Relaxed structures: I-42m Cu2HgGeS4(001) on R-3c LaAlO3(01-12)

1 cell of Cu2HgGeS4(001) on 1 of LaAlO3(01-12), with [100] along [01-1-1]; the film is strained by −2.6% and −2.8% in the plane and +3.8% along its normal. The learned potential PET-MAD placed the film on the substrate, for up to three pairs of terminations. DFT then relaxed up to 6 Å on each side of the interface, with the rest of the substrate held and the rest of the film rigid, and the same atoms of each slab alone.

The strained slab of I-42m Cu2HgGeS4(001) alone (10 Cu, 5 Ge, 5 Hg and 20 S atoms), relaxed in r2SCAN+rVV10:
40
Lattice="5.3394 0 0 0 5.3496 0 0 0 38.4" pbc="T T F"
Cu 3.182 0.295 6.747
S 4.497 1.942 6.89
S 1.867 3.997 6.891
Hg 0.514 0.297 8.302
Ge 3.183 2.97 8.398
S 1.97 1.741 9.833
S 4.398 4.198 9.832
Cu 3.183 0.292 11.086
Cu 0.513 2.968 11.072
S 4.645 1.505 12.328
S 1.718 4.434 12.329
Ge 0.514 0.295 13.784
Hg 3.185 2.971 13.788
S 1.722 1.502 15.241
S 4.645 4.438 15.242
Cu 3.182 0.295 16.497
Cu 0.513 2.969 16.493
S 4.388 1.759 17.746
S 1.975 4.18 17.744
Hg 0.515 0.297 19.205
Ge 3.183 2.97 19.201
S 1.975 1.763 20.659
S 4.391 4.176 20.657
Cu 3.182 0.294 21.91
Cu 0.512 2.97 21.914
S 4.645 1.505 23.161
S 1.718 4.434 23.162
Ge 0.514 0.295 24.618
Hg 3.185 2.971 24.622
S 1.722 1.502 26.074
S 4.645 4.438 26.075
Cu 3.183 0.297 27.327
Cu 0.514 2.968 27.335
S 4.401 1.74 28.567
S 1.964 4.203 28.563
Ge 3.181 2.971 29.995
Hg 0.514 0.294 30.12
S 1.866 1.948 31.498
S 4.489 4.002 31.498
Cu 3.172 0.296 31.656
